Relaxed structures from a DFT study of the aqueous equilibrium [Sn(C3H4N2)(H2O)3]²⁺ ⇌ [Sn(C3H4N2)(OH)(H2O)2]⁺ + H⁺; ligand, in any protonation state: pyrazole

They can include metastable forms and fragments. Learned potentials proposed many of the starting structures.

A dissolved species (3 C, 10 H, 2 N, 3 O and 1 Sn atoms, charge +2, singlet), relaxed in B3LYP-D4 in a continuum of water:
19
pbc="F F F"
Sn 0.924 -0.041 1.798
C -0.902 -0.689 -2.171
C -0.408 -1.981 -2.01
C 0.225 -1.973 -0.758
N 0.118 -0.756 -0.203
N -0.566 0.009 -1.071
H -1.461 -0.222 -2.98
H -0.495 -2.812 -2.704
H 0.747 -2.771 -0.231
O -0.048 1.933 1.055
O -1.466 -0.339 2.326
O 2.61 0.865 0.234
H 2.272 1.341 -0.544
H -2.102 0.063 1.709
H -0.785 2.261 1.601
H -0.757 0.986 -0.844
H 0.564 2.681 0.937
H 3.252 1.466 0.648
H -1.721 -0.018 3.208

A dissolved species (3 C, 8 H, 2 N, 2 O and 1 Sn atoms, charge +2, singlet), relaxed in B3LYP-D4 in a continuum of water:
16
pbc="F F F"
Sn -0.709 -0.309 -2.128
C -0.172 0.348 2.197
C -1.197 1.273 2.008
C -1.52 1.185 0.648
N -0.739 0.266 0.054
N 0.072 -0.229 1.008
H 0.392 0.061 3.082
H -1.647 1.92 2.757
H -2.264 1.728 0.067
O 1.334 0.717 -2.111
O 0.533 -2.027 -1.224
H 1.966 0.473 -1.409
H 1.333 -2.277 -1.723
H 0.049 -2.856 -1.052
H 0.739 -0.967 0.777
H 1.83 0.692 -2.95

A dissolved species (3 C, 10 H, 2 N, 3 O and 1 Sn atoms, charge +2, singlet), relaxed in B3LYP-D4 in a continuum of water:
19
pbc="F F F"
Sn -0.751 -1.61 0.965
C -1.587 1.412 0.011
C -1.096 2.549 -0.648
C 0.205 2.216 -1.017
N 0.435 0.961 -0.591
N -0.644 0.458 0.035
H -2.56 1.231 0.466
H -1.614 3.486 -0.831
H 0.975 2.776 -1.546
O 1.432 -1.669 0.165
O 0.519 -0.368 2.683
O -1.05 -2.161 -1.423
H 1.278 0.393 -0.684
H 1.615 -2.363 -0.494
H 2.12 -1.751 0.85
H 1.239 0.208 2.373
H 0.919 -0.936 3.364
H -0.979 -3.111 -1.621
H -0.457 -1.72 -2.056

A dissolved species (3 C, 10 H, 2 N, 3 O and 1 Sn atoms, charge +2, singlet), relaxed in B3LYP-D4 in a continuum of water:
19
pbc="F F F"
Sn -0.716 1.23 -1.358
C 1.705 -1.925 0.557
C 2.36 -0.858 1.169
C 1.695 0.287 0.711
N 0.7 -0.066 -0.121
N 0.726 -1.41 -0.204
H 1.866 -3 0.608
H 3.203 -0.905 1.853
H 1.878 1.336 0.934
O -0.22 2.783 0.47
O -1.314 -1.107 -2.08
O -2.328 0.514 0.162
H -1.172 -1.26 -3.03
H -3.047 1.155 0.306
H -0.641 3.649 0.336
H -2.249 -1.319 -1.916
H -2.002 0.281 1.05
H 0.047 -1.881 -0.808
H -0.491 2.495 1.359

A dissolved species with 12 outer waters (3 C, 34 H, 2 N, 15 O and 1 Sn atoms, charge +2, singlet), relaxed in B3LYP-D4 in a continuum of water:
55
pbc="F F F"
Sn -1.605 -0.374 1.837
C -2.578 2.69 1.417
C -2.686 3.775 0.535
C -2.15 3.311 -0.663
N -1.758 2.04 -0.468
N -2.014 1.643 0.793
H -2.867 2.612 2.463
H -3.096 4.76 0.74
H -2.023 3.789 -1.633
O 0.413 -0.503 0.868
O -0.388 1.159 3.19
O -2.144 -1.132 -0.435
H -1.381 1.392 -1.178
H 0.529 -1.211 0.16
H 1.193 -0.641 1.492
H 0.106 1.873 2.703
H 0.274 0.687 3.764
H -1.968 -2.083 -0.606
H -1.616 -0.679 -1.147
O 2.734 -3.339 0.93
H 3.577 -3.602 0.532
H 2.165 -3.058 0.174
O 1.015 -2.299 -0.968
H 0.223 -2.743 -1.357
H 1.359 -1.68 -1.649
O 1.79 -0.122 -2.508
H 1.976 0.579 -1.838
H 2.342 0.075 -3.279
O -0.94 0.188 -2.455
H 0.028 0.047 -2.576
H -1.394 -0.381 -3.116
O 1.864 1.577 -0.316
H 2.731 1.383 0.105
H 1.262 0.897 0.058
O -2.445 -1.736 -3.769
H -2.677 -1.901 -4.695
H -3.286 -1.487 -3.311
O 2.59 -0.973 2.274
H 2.773 -1.856 1.864
H 3.242 -0.347 1.886
O -1.344 -3.387 -1.841
H -1.511 -4.336 -1.935
H -1.728 -2.954 -2.64
O 4.222 0.911 1.033
H 4.605 1.6 1.6
H 4.965 0.575 0.508
O 0.841 3.132 1.789
H 1.251 2.709 1
H 1.573 3.566 2.252
O 1.378 -0.3 4.617
H 1.931 -0.596 3.855
H 1.981 0.18 5.205
O -4.437 -0.909 -2.071
H -5.124 -1.553 -1.841
H -3.775 -0.972 -1.347

A dissolved species with 12 outer waters (3 C, 36 H, 2 N, 16 O and 1 Sn atoms, charge +2, singlet), relaxed in B3LYP-D4 in a continuum of water:
58
pbc="F F F"
Sn -1.815 0.017 -0.684
C -2.171 3.092 -1.891
C -1.467 4.225 -2.332
C -0.125 3.898 -2.157
N -0.078 2.652 -1.649
N -1.311 2.15 -1.48
H -3.243 2.908 -1.85
H -1.876 5.152 -2.725
H 0.789 4.455 -2.353
O 0.359 -0.21 -1.048
O -0.751 1.012 1.409
O -1.859 -0.419 -3.102
H 0.761 2.119 -1.386
H 0.718 -0.738 -1.814
H 0.989 -0.298 -0.276
H -0.121 1.786 1.347
H -0.192 0.286 1.734
H -1.645 -1.376 -3.235
H -1.156 0.07 -3.601
O -0.878 -2.141 0.998
H -1.392 -2.113 1.846
H 0.059 -2.072 1.241
O -1.466 -4.069 -0.826
H -0.952 -4.863 -0.617
H -1.229 -3.41 -0.126
O -2.452 -1.966 3.203
H -2.145 -2.438 3.992
H -2.45 -1.013 3.455
O 1.257 -1.554 -3.163
H 0.54 -2.226 -3.285
H 2.093 -2.04 -3.111
O -2.217 0.739 3.7
H -1.823 1.024 2.841
H -2.913 1.378 3.915
O 2.582 1.914 -0.711
H 3.455 2.232 -0.986
H 2.727 1.041 -0.291
O 1.158 2.891 1.504
H 1.573 2.35 2.214
H 1.714 2.702 0.717
O 2.206 -0.412 0.826
H 2.138 -0.005 1.722
H 2.316 -1.382 0.961
O -1.014 -3.018 -3.262
H -1.302 -3.641 -3.945
H -1.18 -3.462 -2.385
O 2.083 0.928 3.246
H 1.395 0.695 3.923
H 2.922 0.976 3.728
O 0.246 0.687 -4.465
H 0.582 1.509 -4.077
H 0.816 -0.023 -4.096
O 2.349 -3.156 1.04
H 1.744 -3.568 0.403
H 2.092 -3.53 1.897
O 0.149 0.348 5.073
H -0.735 0.5 4.662
H 0.148 -0.587 5.329

A dissolved species (3 C, 9 H, 2 N, 3 O and 1 Sn atoms, charge +1, singlet), relaxed in B3LYP-D4 in a continuum of water:
18
pbc="F F F"
Sn -1.603 1.291 -0.311
C 1.491 0.233 -1.081
C 2.414 -0.742 -0.668
C 1.778 -1.425 0.367
N 0.566 -0.864 0.526
N 0.376 0.141 -0.344
H 1.571 0.988 -1.861
H 3.409 -0.926 -1.066
H 2.097 -2.257 0.991
O -0.463 2.395 1.71
O -2.04 -0.571 -1.995
O -2.052 -0.19 1.086
H -0.2 -1.085 1.171
H 0.108 1.772 2.191
H 0.122 3.127 1.456
H -1.943 -1.452 -1.594
H -2.95 -0.551 -2.335
H -2.681 0.115 1.758

A dissolved species (3 C, 7 H, 2 N, 2 O and 1 Sn atoms, charge +1, singlet), relaxed in B3LYP-D4 in a continuum of water:
15
pbc="F F F"
Sn 2.2 -0.29 -0.723
C -2.159 -0.056 -0.259
C -2.056 -1.337 0.281
C -0.686 -1.641 0.233
N -0.013 -0.611 -0.3
N -0.918 0.338 -0.591
H -3.018 0.591 -0.43
H -2.862 -1.962 0.655
H -0.155 -2.537 0.55
O 1.449 1.511 -1.413
O 2.123 0.577 1.484
H 2.105 2.028 -1.905
H 2.994 0.799 1.858
H 1.584 1.382 1.578
H -0.589 1.209 -1.019

A dissolved species (3 C, 9 H, 2 N, 3 O and 1 Sn atoms, charge +1, singlet), relaxed in B3LYP-D4 in a continuum of water:
18
pbc="F F F"
Sn -1.554 1.374 -0.285
C 1.491 0.202 -1.109
C 2.376 -0.816 -0.716
C 1.724 -1.479 0.322
N 0.54 -0.867 0.501
N 0.384 0.153 -0.357
H 1.594 0.959 -1.885
H 3.356 -1.042 -1.13
H 2.015 -2.329 0.935
O -0.214 2.603 1.476
O -2.232 -0.667 -1.716
O -1.895 0.125 1.35
H -0.222 -1.048 1.164
H 0.222 1.992 2.094
H 0.506 3.138 1.101
H -2.085 -1.501 -1.239
H -3.179 -0.665 -1.929
H -2.827 -0.133 1.425

A dissolved species with 12 outer waters (3 C, 33 H, 2 N, 15 O and 1 Sn atoms, charge +1, singlet), relaxed in B3LYP-D4 in a continuum of water:
54
pbc="F F F"
Sn 0.487 0.487 -1.654
C 2.78 -1.72 -2.511
C 3.717 -2.65 -2.036
C 3.712 -2.481 -0.653
N 2.82 -1.516 -0.366
N 2.247 -1.039 -1.485
H 2.457 -1.515 -3.53
H 4.315 -3.348 -2.616
H 4.279 -2.97 0.137
O 1.606 1.64 0.256
O -0.44 -1.513 -2.885
O -0.485 -0.378 0.004
H 2.622 -1.099 0.563
H 2.044 1.091 0.949
H 2.215 2.374 -0.021
H -0.151 -2.338 -2.419
H -1.421 -1.495 -2.763
H -0.874 -1.253 -0.185
O -0.523 3.091 1.24
H -1.313 2.587 0.933
H 0.238 2.537 0.941
O 0.122 -3.763 -1.404
H 0.928 -3.701 -0.869
H -0.615 -3.509 -0.798
O 2.411 -0.213 2.082
H 3.051 -0.183 2.809
H 1.52 -0.39 2.48
O 0.478 5.188 -0.252
H -0.027 5.309 -1.07
H -0.008 4.49 0.252
O -0.212 -0.538 2.655
H -0.445 0.334 3.056
H -0.296 -0.411 1.668
O -2.507 1.302 0.487
H -1.796 0.61 0.347
H -3.017 1.001 1.254
O -3.769 1.128 -1.917
H -3.388 1.251 -1.011
H -4.715 1.315 -1.826
O -0.804 1.944 3.74
H -0.66 2.474 2.918
H -0.118 2.24 4.357
O -2.101 -2.873 -0.111
H -2.628 -2.367 -0.766
H -2.353 -2.568 0.792
O -3.13 -1.477 -2.295
H -3.761 -1.902 -2.894
H -3.438 -0.537 -2.193
O 2.851 3.845 -0.649
H 2.045 4.408 -0.534
H 3.533 4.26 -0.1
O -2.502 -2.099 2.516
H -1.713 -1.522 2.666
H -3.266 -1.538 2.713

A dissolved species with 12 outer waters (3 C, 31 H, 2 N, 14 O and 1 Sn atoms, charge +1, singlet), relaxed in B3LYP-D4 in a continuum of water:
51
pbc="F F F"
Sn 0.511 -2.643 -1.49
C -3.852 -3.47 -1
C -3.529 -4.575 -1.783
C -2.147 -4.469 -2
N -1.669 -3.373 -1.389
N -2.717 -2.78 -0.788
H -4.798 -3.131 -0.58
H -4.202 -5.348 -2.145
H -1.475 -5.118 -2.561
O -0.337 -0.772 -1.865
O 0.255 -2.239 0.751
H 0.345 -0.073 -1.992
H 1.073 -1.789 1.133
H -0.483 -1.578 0.865
H -2.582 -1.915 -0.244
O 3.097 2.913 1.661
H 2.464 2.432 2.236
H 2.554 3.555 1.146
O 1.359 1.209 3.089
H 1.397 1.11 4.052
H 1.703 0.36 2.709
O 2.321 -0.946 1.733
H 2.771 -0.393 1.036
H 3.022 -1.499 2.154
O -2.599 0.012 -3.03
H -1.76 -0.338 -2.616
H -3.315 -0.464 -2.584
O 4.259 -2.527 2.893
H 4.668 -2.117 3.671
H 3.894 -3.363 3.223
O -1.702 -0.41 0.45
H -1.222 -0.279 -0.406
H -1.537 0.398 0.992
O 1.628 4.657 0.062
H 0.852 4.116 -0.222
H 1.249 5.421 0.522
O -0.981 1.819 1.865
H -1.565 2.325 2.45
H -0.166 1.614 2.392
O -2.498 2.641 -2.244
H -3.335 2.859 -1.808
H -2.588 1.691 -2.517
O 3.444 0.751 -0.045
H 3.404 1.555 0.529
H 2.785 0.935 -0.755
O 1.477 1.326 -1.906
H 0.844 1.932 -1.435
H 1.726 1.788 -2.72
O -0.323 2.864 -0.601
H -1.136 2.825 -1.165
H -0.583 2.501 0.278

A dissolved species with 12 outer waters (3 C, 35 H, 2 N, 16 O and 1 Sn atoms, charge +1, singlet), relaxed in B3LYP-D4 in a continuum of water:
57
pbc="F F F"
Sn 1.025 0.661 0.344
C 2.023 2.669 2.727
C 2.048 2.917 4.109
C 1.288 1.89 4.664
N 0.863 1.106 3.656
N 1.299 1.569 2.472
H 2.487 3.22 1.91
H 2.546 3.73 4.631
H 1.022 1.664 5.695
O -0.718 2.656 0.218
O -0.121 -1.517 -2.715
O -0.638 -0.478 0.969
O 2.333 -1.151 1.34
H 0.253 0.256 3.707
H -0.571 2.905 -0.724
H -1.579 2.174 0.195
H 0.82 -1.229 -2.683
H -0.279 -2.02 -1.884
H -1.472 -0.043 0.682
H 1.91 -2.045 1.391
H 3.068 -1.259 0.681
O -0.842 -1.053 3.568
H -0.819 -0.939 2.579
H -0.429 -1.929 3.747
O -1.813 0.602 -2.691
H -1.198 -0.179 -2.716
H -2.416 0.507 -3.464
O 2.538 -0.634 -2.76
H 2.914 -0.95 -3.597
H 2.471 0.353 -2.86
O -0.677 -2.781 -0.293
H -1.566 -3.166 -0.252
H -0.726 -1.907 0.207
O -5.548 0.96 0.201
H -6.005 0.196 -0.186
H -5.966 1.728 -0.22
O -2.794 0.903 -0.146
H -3.774 0.915 -0.062
H -2.581 0.758 -1.1
O 2.317 2.065 -2.97
H 2.57 2.394 -3.846
H 1.38 2.357 -2.846
O 4.183 -1.261 -0.635
H 4.573 -2.129 -0.815
H 3.624 -1.058 -1.426
O 1.204 -3.652 1.407
H 1.756 -4.366 1.052
H 0.486 -3.493 0.739
O -0.288 2.817 -2.522
H -0.63 3.521 -3.093
H -0.878 2.029 -2.675
O 0.308 -3.563 3.994
H 1.083 -3.518 4.574
H 0.676 -3.68 3.086
O -3.577 0.416 -4.82
H -3.148 0.508 -5.686
H -4.017 -0.448 -4.859
